Relaxed structures: P63mc CdS(10-10) on P4/nmm BaHBr(101)

4 cells of CdS(10-10) on 3 of BaHBr(101), with [1-210] along [10-1]; the film is strained by +3.9% and +0.2% in the plane and −2.5% along its normal. The learned potential PET-MAD placed the film on the substrate, for up to three pairs of terminations. DFT then relaxed up to 6 Å on each side of the interface, with the rest of the substrate held and the rest of the film rigid, and the same atoms of each slab alone.

The interface (30 Ba, 30 Br, 48 Cd, 30 H and 48 S atoms), relaxed in r2SCAN+rVV10:
186
Lattice="0 8.6176 0 -13.5533 0 0 0 0 51.84" pbc="T T F"
Br -11.29 3.16 6.504
Br -6.772 3.16 6.504
Br -2.255 3.16 6.504
H -11.29 6.653 7.049
H -6.773 6.653 7.049
H -2.255 6.653 7.049
Ba -13.548 5.284 7.693
Ba -9.03 5.284 7.693
Ba -4.512 5.284 7.693
Ba -11.293 0.386 8.246
Ba -6.775 0.386 8.246
Ba -2.258 0.386 8.246
H -9.035 7.785 8.842
H -4.518 7.785 8.842
H 0 7.785 8.842
Br -13.552 2.456 9.629
Br -9.034 2.456 9.629
Br -4.516 2.456 9.629
Br -11.293 5.631 10.254
Br -6.776 5.631 10.254
Br -2.258 5.631 10.254
H -11.295 0.317 10.895
H -6.777 0.317 10.895
H -2.26 0.317 10.895
Ba -9.036 7.73 11.63
Ba -4.518 7.73 11.63
Ba 0 7.73 11.63
Ba -11.294 2.728 12.057
Ba -6.777 2.728 12.057
Ba -2.259 2.728 12.057
H -9.036 1.512 12.806
H -4.518 1.512 12.806
H 0 1.512 12.806
Br -9.036 4.846 13.406
Br -4.518 4.846 13.406
Br 0 4.846 13.406
Br -11.294 7.98 14.129
Br -6.777 7.98 14.129
Br -2.259 7.98 14.129
H -11.294 2.696 14.729
H -6.777 2.696 14.729
H -2.259 2.696 14.729
Ba -9.036 1.481 15.477
Ba -4.518 1.481 15.477
Ba 0 1.481 15.477
Ba -11.294 5.096 15.904
Ba -6.777 5.096 15.904
Ba -2.259 5.096 15.904
H -9.036 3.881 16.653
H -4.518 3.881 16.653
H 0 3.881 16.653
Br -9.036 7.214 17.253
Br -4.518 7.214 17.253
Br 0 7.214 17.253
Br -11.294 1.731 17.976
Br -6.777 1.731 17.976
Br -2.259 1.731 17.976
H -11.294 5.065 18.576
H -6.777 5.065 18.576
H -2.259 5.065 18.576
Ba -9.036 3.849 19.325
Ba -4.518 3.849 19.325
Ba 0 3.849 19.325
Ba -11.302 7.365 19.771
Ba -6.763 7.416 19.79
Ba -2.255 7.435 19.797
H -9.008 6.268 20.531
H -4.493 6.283 20.561
H -0.043 6.266 20.581
Br -8.923 0.957 20.86
Br -0.154 0.93 21.119
Br -4.498 0.905 21.308
Br -11.303 4.216 21.602
Br -6.762 4.194 21.738
Br -2.273 4.247 21.806
H -11.322 7.259 22.439
H -6.776 7.438 22.627
H -2.177 7.509 22.936
Ba -11.163 1.179 23.097
Ba -4.518 6.372 23.212
Ba -9.002 6.133 23.287
Ba -13.507 6.112 23.389
Ba -7.027 1.326 23.679
Ba -2.308 1.464 23.816
H -9.128 8.541 23.871
Br -13.229 3.078 24.429
Br -9.42 3.233 24.517
Br -4.626 3.566 24.626
H -4.641 0.195 24.864
H -12.247 8.274 24.869
Cd -12.327 0.371 26.591
S -7.731 5.1 26.64
S -1.053 5.112 26.64
Cd -5.088 0.481 26.709
S -7.617 0.68 26.692
S -1.303 0.657 26.684
Cd -12.216 4.736 27.244
Cd -5.382 4.701 27.234
Cd -8.574 2.861 27.627
S -11.19 2.514 27.719
S -11.116 6.971 27.738
Cd -1.765 2.916 27.803
S -4.359 6.929 27.824
Cd -8.495 7.199 27.802
Cd -1.823 7.132 27.933
S -4.307 2.59 27.973
S -7.827 2.754 30.146
Cd -11.926 2.72 30.177
S -0.934 2.755 30.215
Cd -11.908 7.065 30.171
S -7.76 7.056 30.243
Cd -5.218 7.066 30.225
Cd -5.293 2.727 30.304
S -0.916 7.054 30.284
S -11.125 0.589 31.279
Cd -8.565 0.578 31.321
S -4.348 0.589 31.279
Cd -1.788 0.578 31.321
S -11.125 4.898 31.279
Cd -8.565 4.887 31.321
S -4.348 4.898 31.279
Cd -1.788 4.887 31.321
Cd -11.954 0.582 33.679
S -7.737 0.586 33.722
Cd -5.177 0.582 33.679
S -0.96 0.586 33.722
Cd -11.954 4.891 33.679
S -7.737 4.894 33.722
Cd -5.177 4.891 33.679
S -0.96 4.894 33.722
S -11.125 2.744 34.781
Cd -8.565 2.733 34.824
S -4.348 2.744 34.781
Cd -1.788 2.733 34.824
Cd -8.565 7.042 34.824
Cd -1.788 7.042 34.824
S -11.125 7.053 34.781
S -4.348 7.053 34.781
Cd -11.954 2.736 37.182
S -7.737 2.74 37.225
Cd -5.177 2.736 37.182
S -0.96 2.74 37.225
Cd -11.954 7.045 37.182
S -7.737 7.049 37.225
Cd -5.177 7.045 37.182
S -0.96 7.049 37.225
S -11.125 0.589 38.284
Cd -8.565 0.578 38.327
S -4.348 0.589 38.284
Cd -1.788 0.578 38.327
S -11.125 4.898 38.284
Cd -8.565 4.887 38.327
S -4.348 4.898 38.284
Cd -1.788 4.887 38.327
Cd -11.954 0.582 40.685
S -7.737 0.586 40.728
Cd -5.177 0.582 40.685
S -0.96 0.586 40.728
Cd -11.954 4.891 40.685
S -7.737 4.894 40.728
Cd -5.177 4.891 40.685
S -0.96 4.894 40.728
S -11.158 2.738 41.791
Cd -8.606 2.739 41.757
S -4.381 2.738 41.791
Cd -1.829 2.739 41.757
S -11.158 7.047 41.791
Cd -8.606 7.048 41.757
S -4.381 7.047 41.791
Cd -1.829 7.048 41.757
S -7.801 2.74 44.195
S -1.024 2.74 44.195
S -7.801 7.049 44.195
S -1.024 7.049 44.195
Cd -11.966 2.738 44.258
Cd -5.189 2.738 44.258
Cd -11.966 7.047 44.258
Cd -5.189 7.047 44.258
Cd -8.987 0.585 44.726
Cd -2.21 0.585 44.726
Cd -8.987 4.894 44.726
Cd -2.21 4.894 44.726
S -11.312 0.584 45.385
S -4.535 0.584 45.385
S -11.312 4.892 45.385
S -4.535 4.892 45.385

The strained slab of P63mc CdS(10-10) alone (48 Cd and 48 S atoms), relaxed in r2SCAN+rVV10:
96
Lattice="0 8.6176 0 -13.5533 0 0 0 0 32" pbc="T T F"
S -7.889 0.589 6.618
S -1.115 0.589 6.619
S -7.89 4.897 6.619
S -1.113 4.898 6.619
Cd -12.343 0.592 7.279
Cd -5.564 0.592 7.278
Cd -12.342 4.9 7.279
Cd -5.565 4.9 7.28
Cd -8.547 2.743 7.744
Cd -1.769 2.742 7.743
Cd -8.548 7.052 7.744
Cd -1.771 7.052 7.744
S -11.157 2.746 7.807
S -4.381 2.746 7.808
S -11.16 7.055 7.807
S -4.382 7.055 7.807
Cd -11.966 2.747 10.244
S -7.741 2.739 10.216
Cd -5.19 2.746 10.244
S -0.966 2.739 10.216
S -7.742 7.049 10.216
S -0.966 7.048 10.215
Cd -11.967 7.055 10.244
Cd -5.19 7.055 10.244
S -11.097 0.593 11.275
Cd -8.537 0.582 11.318
S -4.321 0.593 11.275
Cd -1.76 0.582 11.318
S -11.097 4.902 11.275
Cd -8.537 4.891 11.318
S -4.321 4.902 11.275
Cd -1.76 4.891 11.318
Cd -11.926 0.585 13.676
S -7.709 0.589 13.719
Cd -5.149 0.585 13.676
S -0.932 0.589 13.719
Cd -11.926 4.894 13.676
S -7.709 4.898 13.719
Cd -5.149 4.894 13.676
S -0.932 4.898 13.719
S -11.097 2.747 14.778
Cd -8.537 2.736 14.821
S -4.321 2.747 14.778
Cd -1.76 2.736 14.821
Cd -8.537 7.045 14.821
Cd -1.76 7.045 14.821
S -11.097 7.056 14.778
S -4.321 7.056 14.778
Cd -11.926 2.74 17.179
S -7.709 2.744 17.222
Cd -5.149 2.74 17.179
S -0.932 2.744 17.222
Cd -11.926 7.049 17.179
Cd -5.149 7.049 17.179
S -7.709 7.052 17.222
S -0.932 7.052 17.222
S -11.097 0.593 18.281
Cd -8.537 0.582 18.324
S -4.321 0.593 18.281
Cd -1.76 0.582 18.324
S -11.097 4.902 18.281
Cd -8.537 4.891 18.324
S -4.321 4.902 18.281
Cd -1.76 4.891 18.324
Cd -11.926 0.585 20.682
S -7.709 0.589 20.725
Cd -5.149 0.585 20.682
S -0.932 0.589 20.725
Cd -11.926 4.894 20.682
S -7.709 4.898 20.725
Cd -5.149 4.894 20.682
S -0.932 4.898 20.725
S -11.13 2.742 21.788
Cd -8.578 2.742 21.755
S -4.353 2.742 21.788
Cd -1.802 2.742 21.755
S -11.13 7.051 21.788
Cd -8.578 7.051 21.755
S -4.353 7.051 21.788
Cd -1.802 7.051 21.755
S -7.773 2.743 24.192
S -0.996 2.743 24.192
S -7.773 7.052 24.192
S -0.996 7.052 24.192
Cd -11.938 2.742 24.255
Cd -5.162 2.742 24.255
Cd -11.938 7.05 24.255
Cd -5.162 7.05 24.255
Cd -8.959 0.588 24.723
Cd -2.182 0.588 24.723
Cd -8.959 4.897 24.723
Cd -2.182 4.897 24.723
S -11.284 0.587 25.382
S -4.507 0.587 25.382
S -11.284 4.896 25.382
S -4.507 4.896 25.382
